Relaxed surfaces of Si8C8Mg (P-6m2)

Miller indices refer to the conventional cell with roughly a = 3.1 Å, c = 44.1 Å. A slab's termination, or an adsorbate's site, needn't be the most stable one. Unless it was free, the lattice is the bulk crystal's, which may come from another functional.

A (0001) slab (32 C, 4 Mg and 32 Si atoms), relaxed in PBEsol with the first 56 atoms held:
68
Lattice="3.0714 0 0 0 5.3199 0 0 0 58.4448" pbc="T T F"
Si 0 1.773 11.833
Si 1.536 4.433 11.833
C 1.536 0.887 12.53
C 0 3.547 12.53
Mg 0 0 14.115
Mg 1.536 2.66 14.115
C 0 1.773 15.707
C 1.536 4.433 15.707
Si 1.536 0.887 16.388
Si 0 3.547 16.388
C 1.536 0.887 18.273
C 0 3.547 18.273
Si 0 0 18.908
Si 1.536 2.66 18.908
C 0 0 20.799
C 1.536 2.66 20.799
Si 1.536 0.887 21.428
Si 0 3.547 21.428
C 1.536 0.887 23.314
C 0 3.547 23.314
Si 0 1.773 23.945
Si 1.536 4.433 23.945
C 0 1.773 25.831
C 1.536 4.433 25.831
Si 0 0 26.462
Si 1.536 2.66 26.462
C 0 0 28.349
C 1.536 2.66 28.349
Si 1.536 0.887 28.979
Si 0 3.547 28.979
C 1.536 0.887 30.864
C 0 3.547 30.864
Si 0 1.773 31.504
Si 1.536 4.433 31.504
Si 0 1.773 33.897
Si 1.536 4.433 33.897
C 1.536 0.887 34.537
C 0 3.547 34.537
Si 1.536 0.887 36.421
Si 0 3.547 36.421
C 0 0 37.052
C 1.536 2.66 37.052
Si 0 0 38.938
Si 1.536 2.66 38.938
C 0 1.773 39.569
C 1.536 4.433 39.569
Si 0 1.773 41.455
Si 1.536 4.433 41.455
C 1.536 0.887 42.087
C 0 3.547 42.087
Si 1.536 0.887 43.972
Si 0 3.547 43.972
C 0 0 44.601
C 1.536 2.66 44.601
Si 0 0 46.492
Si 1.536 2.66 46.492
Mg 0 5.215 7.395
C 1.536 0.836 8.794
C 0 3.568 8.86
Si 0 1.795 9.356
Si 1.536 4.388 9.482
C 0 3.544 47.085
C 1.536 0.889 47.154
Si 0 3.594 48.956
Si 1.536 0.844 49.083
C 1.536 4.404 49.608
C 0 1.811 49.675
Mg 1.536 2.737 50.963

A (0001) slab (16 C, 2 Mg and 16 Si atoms), relaxed in PBEsol:
34
Lattice="3.0714 0 0 -1.5357 2.6599 0 0 0 56.054" pbc="T T F"
Si 0 1.773 7.193
C 1.536 0.887 7.845
Mg 0 0 9.452
C 0 1.773 11.038
Si 1.536 0.887 11.718
C 1.536 0.887 13.601
Si 0 0 14.238
C 0 0 16.127
Si 1.536 0.887 16.758
C 1.536 0.887 18.642
Si 0 1.773 19.275
C 0 1.773 21.159
Si 0 0 21.791
C 0 0 23.676
Si 1.536 0.887 24.307
C 1.536 0.887 26.191
Si 0 1.773 26.831
Si 0 1.773 29.223
C 1.536 0.887 29.863
Si 1.536 0.887 31.747
C 0 0 32.378
Si 0 0 34.263
C 0 1.773 34.895
Si 0 1.773 36.779
C 1.536 0.887 37.412
Si 1.536 0.887 39.296
C 0 0 39.927
Si 0 0 41.816
C 1.536 0.887 42.453
Si 1.536 0.887 44.336
C 0 1.773 45.016
Mg 0 0 46.602
C 1.536 0.887 48.209
Si 0 1.773 48.861

A (0001) slab (16 C, 2 Mg and 16 Si atoms), relaxed in PBEsol with the first 26 atoms held:
34
Lattice="3.0714 0 0 -1.5357 2.6599 0 0 0 56.859" pbc="T T F"
Mg 0 0 12.53
C 0 1.773 14.121
Si 1.536 0.887 14.802
C 1.536 0.887 16.687
Si 0 0 17.322
C 0 0 19.213
Si 1.536 0.887 19.842
C 1.536 0.887 21.728
Si 0 1.773 22.359
C 0 1.773 24.245
Si 0 0 24.877
C 0 0 26.763
Si 1.536 0.887 27.393
C 1.536 0.887 29.278
Si 0 1.773 29.918
Si 0 1.773 32.311
C 1.536 0.887 32.951
Si 1.536 0.887 34.836
C 0 0 35.466
Si 0 0 37.352
C 0 1.773 37.983
Si 0 1.773 39.869
C 1.536 0.887 40.501
Si 1.536 0.887 42.386
C 0 0 43.015
Si 0 0 44.906
C 1.536 0.887 7.522
Si 0 1.773 7.737
Si 0 1.773 10.257
C 1.536 0.887 10.942
C 1.536 0.887 45.54
Si 1.536 0.887 47.427
C 0 1.773 48.094
Mg 0 0 49.775
